Relaxed surfaces of Cu2SnSeS2 (Cmc21)

Miller indices refer to the conventional cell with roughly a = 11.8 Å, b = 6.8 Å, c = 6.5 Å. A slab's termination, or an adsorbate's site, needn't be the most stable one. Unless it was free, the lattice is the bulk crystal's, which may come from another functional.

A (100) slab (8 Cu, 8 S, 4 Se and 4 Sn atoms), relaxed in RPBE:
24
Lattice="6.5854 0 0 0 6.8954 0 0 0 24.5781" pbc="T T F"
S 5.607 1.224 7.188
S 2.314 5.671 7.188
Cu 3.536 0.577 7.647
Cu 0.243 6.318 7.647
Se 2.423 2.122 9.286
Sn 6.328 2.167 9.341
Sn 3.035 4.728 9.341
Se 5.716 4.774 9.286
Cu 3.241 1.057 11.435
S 5.592 1.09 11.439
S 2.299 5.806 11.439
Cu 6.533 5.839 11.435
S 2.299 2.358 13.139
Cu 6.533 2.391 13.143
Cu 3.241 4.505 13.143
S 5.592 4.537 13.139
Sn 3.035 1.281 15.237
Sn 6.328 5.615 15.237
Se 5.716 1.326 15.292
Se 2.423 5.57 15.292
Cu 0.243 2.87 16.931
Cu 3.536 4.025 16.931
S 2.314 2.224 17.39
S 5.607 4.672 17.39

A (100) slab with C added as an adsorbate (1 C, 8 Cu, 8 S, 4 Se and 4 Sn atoms), relaxed in RPBE with the first 16 atoms held:
25
Lattice="6.5854 0 0 0 6.8954 0 0 0 24.5781" pbc="T T F"
S 5.607 1.224 5.938
S 2.314 5.671 5.938
Cu 3.536 0.577 6.397
Cu 0.243 6.318 6.397
Se 2.423 2.122 8.036
Se 5.716 4.774 8.036
Sn 6.328 2.167 8.091
Sn 3.035 4.728 8.091
Cu 3.241 1.057 10.185
S 5.592 1.09 10.189
S 2.299 5.806 10.189
Cu 6.533 5.839 10.185
S 2.299 2.358 11.889
Cu 6.533 2.391 11.893
Cu 3.241 4.505 11.893
S 5.592 4.537 11.889
Se 5.624 1.234 13.981
Sn 2.953 1.251 14.011
Se 2.485 5.55 14.123
Sn 6.142 5.294 14.235
Cu 6.276 2.758 15.773
Cu 3.719 4.013 15.772
S 2.002 2.444 15.979
C 5.222 3.682 17.026
S 4.941 4.39 18.418

A (100) slab with C added as an adsorbate (1 C, 8 Cu, 8 S, 4 Se and 4 Sn atoms), relaxed in RPBE with the first 16 atoms held:
25
Lattice="6.5854 0 0 0 6.8954 0 0 0 24.5781" pbc="T T F"
S 5.607 1.224 5.938
S 2.314 5.671 5.938
Cu 3.536 0.577 6.397
Cu 0.243 6.318 6.397
Se 2.423 2.122 8.036
Se 5.716 4.774 8.036
Sn 6.328 2.167 8.091
Sn 3.035 4.728 8.091
Cu 3.241 1.057 10.185
S 5.592 1.09 10.189
S 2.299 5.806 10.189
Cu 6.533 5.839 10.185
S 2.299 2.358 11.889
Cu 6.533 2.391 11.893
Cu 3.241 4.505 11.893
S 5.592 4.537 11.889
Se 5.723 1.316 14.025
Sn 6.282 5.619 13.997
Se 2.344 5.568 14.124
Sn 2.888 1.598 14.218
Cu 0.054 2.706 15.799
Cu 3.132 3.986 15.857
S 5.338 4.57 16.033
C 1.638 2.878 16.72
S 2.629 3.079 17.977

A (100) slab with N added as an adsorbate (8 Cu, 1 N, 8 S, 4 Se and 4 Sn atoms), relaxed in RPBE with the first 16 atoms held:
25
Lattice="6.5854 0 0 0 6.8954 0 0 0 24.5781" pbc="T T F"
S 5.607 1.224 5.938
S 2.314 5.671 5.938
Cu 3.536 0.577 6.397
Cu 0.243 6.318 6.397
Se 2.423 2.122 8.036
Se 5.716 4.774 8.036
Sn 6.328 2.167 8.091
Sn 3.035 4.728 8.091
Cu 3.241 1.057 10.185
S 5.592 1.09 10.189
S 2.299 5.806 10.189
Cu 6.533 5.839 10.185
S 2.299 2.358 11.889
Cu 6.533 2.391 11.893
Cu 3.241 4.505 11.893
S 5.592 4.537 11.889
N 0.273 0.416 13.933
Sn 2.352 1.011 14.031
Se 5.558 1.713 14.112
Sn 6.56 5.269 14.073
Se 2.638 5.235 14.158
Cu 0.228 3.046 15.913
Cu 3.728 3.702 15.936
S 2.223 2.122 16.253
S 5.575 4.849 16.329

A (100) slab with N added as an adsorbate (8 Cu, 1 N, 8 S, 4 Se and 4 Sn atoms), relaxed in RPBE with the first 16 atoms held:
25
Lattice="6.5854 0 0 0 6.8954 0 0 0 24.5781" pbc="T T F"
S 5.607 1.224 5.938
S 2.314 5.671 5.938
Cu 3.536 0.577 6.397
Cu 0.243 6.318 6.397
Se 2.423 2.122 8.036
Se 5.716 4.774 8.036
Sn 6.328 2.167 8.091
Sn 3.035 4.728 8.091
Cu 3.241 1.057 10.185
S 5.592 1.09 10.189
S 2.299 5.806 10.189
Cu 6.533 5.839 10.185
S 2.299 2.358 11.889
Cu 6.533 2.391 11.893
Cu 3.241 4.505 11.893
S 5.592 4.537 11.889
Se 1.985 5.469 13.664
Sn 5.579 5.964 14.034
Sn 3.219 1.719 14.186
Se 5.891 1.748 14.206
N 3.374 6.47 14.479
Cu 3.305 4.755 15.714
Cu 0.341 3.323 15.865
S 2.434 2.747 16.307
S 5.531 4.977 16.312

A (100) slab with N added as an adsorbate (8 Cu, 1 N, 8 S, 4 Se and 4 Sn atoms), relaxed in RPBE with the first 16 atoms held:
25
Lattice="6.5854 0 0 0 6.8954 0 0 0 24.5781" pbc="T T F"
S 5.607 1.224 5.938
S 2.314 5.671 5.938
Cu 3.536 0.577 6.397
Cu 0.243 6.318 6.397
Se 2.423 2.122 8.036
Se 5.716 4.774 8.036
Sn 6.328 2.167 8.091
Sn 3.035 4.728 8.091
Cu 3.241 1.057 10.185
S 5.592 1.09 10.189
S 2.299 5.806 10.189
Cu 6.533 5.839 10.185
S 2.299 2.358 11.889
Cu 6.533 2.391 11.893
Cu 3.241 4.505 11.893
S 5.592 4.537 11.889
Se 5.66 1.251 14.012
Sn 6.333 5.589 14.015
Se 2.408 5.701 13.995
Sn 2.79 1.673 14.262
Cu 0.127 2.557 15.709
Cu 3.376 4.297 15.687
S 5.571 4.509 16.096
S 1.987 3.018 16.978
N 2.265 2.404 18.333

A (100) slab with H added as an adsorbate (8 Cu, 1 H, 8 S, 4 Se and 4 Sn atoms), relaxed in RPBE with the first 16 atoms held:
25
Lattice="6.5854 0 0 0 6.8954 0 0 0 24.5781" pbc="T T F"
S 5.607 1.224 5.938
S 2.314 5.671 5.938
Cu 3.536 0.577 6.397
Cu 0.243 6.318 6.397
Se 2.423 2.122 8.036
Se 5.716 4.774 8.036
Sn 6.328 2.167 8.091
Sn 3.035 4.728 8.091
Cu 3.241 1.057 10.185
S 5.592 1.09 10.189
S 2.299 5.806 10.189
Cu 6.533 5.839 10.185
S 2.299 2.358 11.889
Cu 6.533 2.391 11.893
Cu 3.241 4.505 11.893
S 5.592 4.537 11.889
Se 5.741 1.313 14.042
Se 2.373 5.615 14.03
Sn 6.31 5.615 14.019
Sn 2.815 1.584 14.279
Cu 0.198 2.608 15.769
Cu 3.166 4.167 15.862
S 5.388 4.465 15.984
S 1.821 3.028 17.286
H 1.203 4.074 17.896

A (111) slab (24 Cu, 24 S, 12 Se and 12 Sn atoms), relaxed in r2SCAN+rVV10 with the first 28 atoms held:
72
Lattice="9.2737 0 0 4.464 12.4735 0 0 0 27.2649" pbc="T T F"
Cu 8.002 5.285 11.443
Cu 5.597 11.522 11.443
Se 2.791 3.545 11.519
Se 9.66 9.782 11.519
S 6.59 3.646 12.159
Cu 2.423 5.886 12.178
S 4.185 9.883 12.159
Cu 9.292 12.123 12.178
Cu 7.805 1.913 12.993
S 9.566 5.907 12.976
Cu 5.401 8.15 12.993
S 7.161 12.144 12.976
Sn 2.277 1.976 13.556
Sn 9.146 8.213 13.556
S 6.42 0.245 13.693
S 4.015 6.482 13.693
Sn 5.424 4.557 14.069
Sn 12.293 10.794 14.069
S 9.396 2.506 14.51
S 6.991 8.743 14.51
Cu 9.48 4.74 14.932
Cu 7.075 10.977 14.932
Se 4.095 2.674 15.318
Se 10.964 8.91 15.318
Cu 5.589 0.766 15.746
Cu 3.184 7.003 15.746
Se 7.247 5.263 15.822
Se 4.842 11.5 15.822
Se 7.611 1.76 7.138
S 2.057 1.869 7.769
S 8.83 8.044 7.823
Cu 3.72 3.12 8.253
Cu 7.206 3.679 8.352
S 11.765 10.394 8.603
S 5.224 4.54 8.756
Sn 4.712 7.068 8.822
Cu 3.265 0.477 9.011
Cu 10.019 6.67 9.049
Cu 4.6 10.411 8.975
Sn 7.145 0.295 9.063
S 8.874 4.76 9.409
S 6.617 10.994 9.419
Sn 10.228 2.769 9.721
Sn 7.889 8.934 9.758
S 2.593 6.984 10.224
S 5.058 0.827 10.264
Cu 5.037 3.113 10.544
Cu 11.92 9.243 10.575
Se 8.889 0.931 11.018
Se 6.454 7.191 11.013
Cu 9.245 1.351 16.473
S 10.974 5.408 16.453
Cu 7.014 7.607 16.482
S 8.625 11.583 16.477
S 4.827 7.798 17.125
S 7.146 1.485 17.247
Cu 2.979 3.765 17.343
Cu 9.871 9.851 17.343
S 1.838 1.799 17.653
Sn 6.718 3.808 17.986
Cu 3.92 6.022 18.002
S 8.552 8.155 17.964
Sn 4.367 10.063 17.961
Sn 7.634 12.406 18.584
Sn 10.291 6.562 18.694
Cu 6.436 0.07 18.812
Cu 9.906 3.081 18.811
S 11.454 10.406 18.844
S 4.527 4.155 18.951
Se 8.495 4.599 19.67
Se 6.078 10.72 19.7
Se 4.776 0.721 20.284

A (113) slab (24 Cu, 24 S, 12 Se and 12 Sn atoms), relaxed in r2SCAN+rVV10 with the first 27 atoms held:
72
Lattice="6.6843 0 0 3.3249 18.5272 0 0 0 26.1024" pbc="T T F"
Se 5.64 17.837 10.924
Se 4.369 7.938 11.159
Cu 5.661 10.029 11.251
S 8.978 16.243 11.38
Cu 7.957 18.265 11.631
S 1.267 5.949 11.761
Cu 2.052 8.073 11.975
S 5.406 14.307 12.096
Cu 4.348 16.309 12.355
S 4.379 4.012 12.478
Sn 5.648 6.067 12.479
Sn 7.709 14.684 12.718
Se 2.303 12.405 12.934
Se 1.033 2.505 13.169
Cu 2.324 4.597 13.261
S 5.642 10.811 13.39
Cu 4.621 12.833 13.641
S 4.615 0.517 13.771
Cu 5.4 2.641 13.984
S 2.07 8.874 14.106
Cu 7.696 10.876 14.365
Sn 2.312 0.635 14.488
S 4.367 17.107 14.487
Sn 4.373 9.252 14.728
Se 5.651 6.973 14.943
Se 7.706 15.6 15.178
Cu 8.997 17.692 15.27
Se 0.966 0.117 6.893
S 5.601 8.418 7.255
S 7.861 16.783 7.701
Cu 1.786 1.867 8.035
S 2.055 6.734 8.032
Cu 9.055 18.515 8.323
Sn 5.569 16.99 8.371
S 4.343 14.94 8.491
Cu 7.396 8.432 8.599
Cu 5.14 9.994 8.603
Se 5.64 4.702 8.74
Sn 4.361 6.875 8.672
Se 7.709 13.348 8.943
Cu 8.932 15.434 9.189
S 2.316 3.32 9.494
Cu 1.151 5.314 9.528
S 4.596 11.571 9.922
Cu 5.54 13.673 9.891
S 5.385 1.234 10.122
Cu 4.46 3.331 10.28
Sn 2.192 11.668 10.381
S 7.762 9.491 10.529
Sn 1.042 1.586 10.71
S 2.164 5.313 15.41
Cu 7.994 7.407 15.687
S 4.528 13.711 15.728
S 5.406 3.468 16.063
Cu 5.42 15.77 16.057
Cu 4.173 5.384 16.324
S 7.774 11.71 16.498
Cu 5.589 11.999 16.579
Sn 8.96 13.858 16.707
Se 2.152 1.646 16.846
Cu 4.504 1.683 16.938
Se 4.504 9.995 17.2
Cu 2.11 9.951 17.32
Sn 7.403 4.385 17.43
S 8.947 18.401 17.418
Cu 4.439 18.185 17.649
S 8.099 7.966 17.863
S 5.649 16.481 18.141
S 5.152 5.838 18.261
Sn 5.853 8.126 18.922
Se 9.06 14.678 19.037
Sn 7.799 17.028 19.328

A (111) slab (12 Cu, 12 S, 6 Se and 6 Sn atoms), relaxed in r2SCAN+rVV10 with the first 14 atoms held:
36
Lattice="6.6843 0 0 3.3364 8.6527 0 0 0 26.7612" pbc="T T F"
Se 5.663 0.007 11.015
Cu 1.296 0.715 11.443
Se 4.381 3.88 11.519
Cu 2.064 4.378 12.178
S 5.653 7.46 12.159
S 1.278 2.398 12.976
Cu 7.708 7.971 12.993
Sn 5.66 2.836 13.556
S 8.765 6.078 13.693
Sn 4.384 6.701 14.069
S 4.39 1.016 14.51
Cu 2.336 1.897 14.932
Se 5.663 4.783 15.318
Cu 7.98 5.49 15.746
Se 7.726 7.593 7.028
S 5.658 2.502 7.737
Cu 5.117 4.51 8.176
Cu 5.92 8.231 8.318
S 4.557 6.496 8.691
Cu 7.384 3.194 8.969
Sn 8.842 6.812 9.064
S 2.065 1.424 9.406
Sn 4.413 1.907 9.721
S 7.751 4.968 10.252
Cu 5.635 5.781 10.588
Se 4.365 8.641 15.824
S 2.295 3.545 16.44
Cu 5.424 0.595 16.501
S 7.807 7.279 17.165
Cu 4.3 4.064 17.373
S 5.506 2.273 17.928
Cu 2.495 5.74 17.945
Sn 5.518 7.741 18.024
Sn 7.687 3.218 18.698
S 4.474 5.732 18.894
Se 2.198 1.006 19.601

A (313) slab (24 Cu, 24 S, 12 Se and 12 Sn atoms), relaxed in r2SCAN+rVV10 with the first 24 atoms held:
72
Lattice="11.5842 0 0 5.7822 11.9101 0 0 0 23.9412" pbc="T T F"
Sn 9.79 7.693 10.748
Cu 13.526 8.025 10.8
S 1.936 0.143 10.922
Cu 5.648 7.799 10.945
Sn 7.589 1.403 10.962
S 11.446 11.858 11.047
Cu 11.732 1.538 11.141
Se 9.803 0.011 11.156
Cu 3.854 1.312 11.286
S 5.927 5.564 11.264
S 9.655 5.369 11.39
Se 13.372 5.636 11.367
Sn 4.002 4.879 12.551
Cu 7.737 5.212 12.604
Cu 11.444 4.986 12.749
S 13.514 9.239 12.726
Sn 7.583 10.499 12.766
S 5.657 9.044 12.851
Cu 11.725 10.634 12.945
Se 9.796 9.107 12.96
S 11.722 2.751 13.068
Cu 15.432 10.408 13.09
S 3.866 2.555 13.194
Se 7.584 2.823 13.171
Sn 7.665 7.242 7.111
Sn 4.859 1.176 7.245
S 5.791 5.6 7.384
Se 9.735 5.633 7.36
S 13.551 5.833 7.355
Se 13.446 10.953 7.459
S 5.914 10.965 7.559
S 9.587 10.994 7.761
Cu 7.461 1.229 8.028
Cu 3.965 6.621 8.022
Cu 11.638 6.776 8.061
Cu 11.748 1.023 8.383
Sn 15.524 10.515 8.872
Cu 11.499 10.776 8.963
Cu 7.701 10.861 8.986
S 7.699 3.066 9.144
Sn 13.482 4.23 9.114
S 11.44 2.916 9.315
Cu 9.602 4.323 9.326
Cu 5.844 4.435 9.278
Se 4.017 2.804 9.373
S 11.724 8.48 9.491
S 15.448 8.191 9.617
Se 7.605 8.434 9.624
Sn 9.787 2.112 14.456
Cu 1.945 2.557 14.503
S 7.68 6.257 14.546
Cu 5.656 2.164 14.598
S 11.355 6.307 14.584
Se 4.03 6.387 14.73
Sn 13.317 7.812 14.744
Cu 6.049 7.835 14.75
S 11.444 11.826 14.844
Se 1.803 0.157 14.86
Cu 9.497 7.57 14.874
S 15.4 11.622 15.04
Cu 5.764 10.734 15.64
Cu 13.334 10.993 15.605
Cu 3.99 4.395 16.037
Cu 11.627 4.597 15.964
S 1.972 3.744 16.354
S 5.857 3.389 16.452
S 8.795 8.956 16.534
Se 9.705 3.431 16.627
S 6.666 8.994 16.62
Sn 9.601 11.464 16.612
Sn 7.568 5.191 16.861
Se 13.289 9.035 16.878

A (021) slab (16 Cu, 16 S, 8 Se and 8 Sn atoms), relaxed in r2SCAN+rVV10 with the first 18 atoms held:
48
Lattice="9.2737 0 0 2.0509 9.0441 0 0 0 26.1493" pbc="T T F"
Se 10.584 8.453 11.002
S 6.384 2.458 11.16
S 3.809 5.682 11.16
S 9.361 4.835 11.517
S 6.786 8.059 11.517
Se 2.412 1.926 11.791
Sn 7.951 6.35 12.763
Cu 3.519 0.143 13.075
Cu 0.918 3.4 13.075
Cu 6.497 2.521 13.435
Cu 3.896 5.778 13.435
Sn 11.098 8.863 13.54
Se 6.129 4.894 13.969
S 8.627 2.124 14.127
S 3.979 7.944 14.127
S 4.905 1.277 14.485
S 2.33 4.501 14.485
Se 9.28 7.412 14.758
S 1.53 5.87 7.948
S 6.507 0.239 8.044
Se 3.983 3.16 7.988
Cu 4.429 0.849 8.217
Cu 1.714 3.658 8.291
Cu 3.196 7.135 8.325
S 9.101 2.598 8.544
Sn 8.682 6.961 8.544
Se 6.748 5.41 8.615
S 4.726 8.585 8.649
Sn 1.045 0.98 9.767
Cu 5.41 6.847 10.048
Cu 7.869 3.789 10.065
Cu 6.275 0.266 10.348
Cu 1.644 6.083 10.328
Sn 4.229 3.369 10.492
Sn 3.4 2.708 15.79
Cu 10.431 5.657 16.087
Cu 7.816 8.93 16.135
Cu 8.84 2.204 16.423
Cu 4.104 8.216 16.411
Sn 6.68 5.302 16.514
S 6.211 7.609 17.04
S 8.827 4.406 17.07
Se 1.733 1.44 17.168
S 2.22 7.297 17.322
S 7.128 1.136 17.413
Cu 3.368 5.552 17.564
Se 4.846 3.856 17.685
Sn 9.325 8.007 18.5

A (101) slab (16 Cu, 16 S, 8 Se and 8 Sn atoms), relaxed in r2SCAN+rVV10 with the first 18 atoms held:
48
Lattice="6.6901 0 0 0 13.2395 0 0 0 24.7127" pbc="T T F"
Cu 2.306 1.448 10.759
Cu 1.039 8.067 10.759
Se 2.064 5.851 11.061
Se 1.281 12.471 11.061
Sn 4.619 6.137 11.576
Sn 5.416 12.757 11.576
S 5.652 3.987 11.953
S 4.383 10.607 11.953
S 2.307 2.535 12.76
Cu 1.039 4.424 12.783
S 1.038 9.154 12.76
Cu 2.306 11.043 12.783
Cu 4.384 3.008 13.569
Cu 5.651 9.628 13.569
Se 5.409 0.792 13.871
Se 4.626 7.412 13.871
Sn 1.274 1.078 14.385
Sn 2.071 7.698 14.385
S 1.016 5.875 7.014
S 2.329 12.495 7.014
Se 4.623 4.204 7.975
Se 5.412 10.824 7.975
Cu 1.817 1.018 8.096
Cu 1.528 7.638 8.096
Cu 5.94 6.139 8.377
Cu 4.095 12.759 8.377
Sn 2.263 4.632 8.68
Sn 1.082 11.252 8.68
S 1.014 2.612 9.262
S 2.331 9.232 9.262
Cu 5.516 3.042 9.869
Cu 4.519 9.662 9.869
S 4.416 1.026 9.971
S 5.619 7.646 9.971
S 0.941 5.555 14.719
S 2.404 12.175 14.719
S 4.453 4.077 15.548
S 5.582 10.697 15.548
Cu 2.259 4.103 15.702
Cu 5.573 5.989 15.686
Cu 1.086 10.723 15.702
Cu 4.462 12.609 15.686
Se 1.248 2.224 16.676
Se 2.097 8.843 16.676
S 4.12 0.679 17.372
S 5.915 7.299 17.372
Sn 5.347 2.763 17.577
Sn 4.688 9.383 17.577

A (113) slab (24 Cu, 24 S, 12 Se and 12 Sn atoms), relaxed in r2SCAN+rVV10 with the first 27 atoms held:
72
Lattice="6.6843 0 0 3.3249 18.5272 0 0 0 26.2087" pbc="T T F"
Se 7.706 13.37 10.938
Cu 8.997 15.462 11.03
S 2.306 3.148 11.159
Cu 1.284 5.17 11.411
S 4.603 11.381 11.54
Cu 5.389 13.506 11.754
S 5.418 1.212 11.876
Cu 4.36 3.214 12.134
S 7.715 9.445 12.257
Sn 2.3 11.499 12.258
Sn 1.036 1.589 12.497
Se 5.64 17.837 12.713
Se 4.369 7.938 12.948
Cu 5.661 10.029 13.04
S 8.978 16.243 13.169
Cu 7.957 18.265 13.42
S 1.267 5.949 13.55
Cu 2.052 8.073 13.764
S 5.406 14.307 13.885
Cu 4.348 16.309 14.144
S 4.379 4.012 14.266
Sn 5.648 6.067 14.268
Sn 7.709 14.684 14.507
Se 2.303 12.405 14.722
Se 1.033 2.505 14.958
Cu 2.324 4.597 15.049
S 5.642 10.811 15.178
S 8.945 13.843 7.051
S 1.176 3.528 7.45
Sn 5.453 4.092 7.928
S 5.393 12.111 7.864
S 4.416 1.882 8.258
Cu 4.064 13.831 8.386
Cu 8.456 15.435 8.373
Sn 7.708 12.289 8.46
Se 2.306 10.127 8.57
Se 1.026 0.26 8.713
Cu 1.876 5.093 8.702
Cu 2.333 2.294 8.973
S 5.639 8.611 9.137
Cu 4.552 10.601 9.333
Cu 5.547 0.585 9.667
S 7.925 17.013 9.696
S 2.131 6.771 10.005
Cu 7.683 8.804 10.045
Sn 5.518 17.101 10.16
S 4.412 14.921 10.303
Sn 4.511 7.009 10.482
Se 5.662 4.715 10.688
S 4.514 0.676 15.482
Cu 4.614 12.84 15.468
S 2.078 8.989 15.829
Cu 5.439 2.727 15.854
Cu 7.655 10.94 16.219
S 4.409 17.173 16.261
Cu 8.928 17.528 16.329
Sn 2.283 0.785 16.498
Se 5.618 6.988 16.734
Cu 1.319 7.153 16.74
Sn 4.349 9.356 16.7
Se 7.821 15.535 16.957
Cu 5.467 15.454 17.117
S 2.265 5.26 17.221
Cu 4.431 5.019 17.478
S 4.554 13.548 17.609
S 5.648 3.325 17.977
S 7.832 11.794 18.246
Cu 5.665 11.794 18.449
Se 2.362 1.548 18.843
Sn 9.017 13.875 18.897
Sn 1.12 3.914 19.132
Se 4.27 10.063 19.07
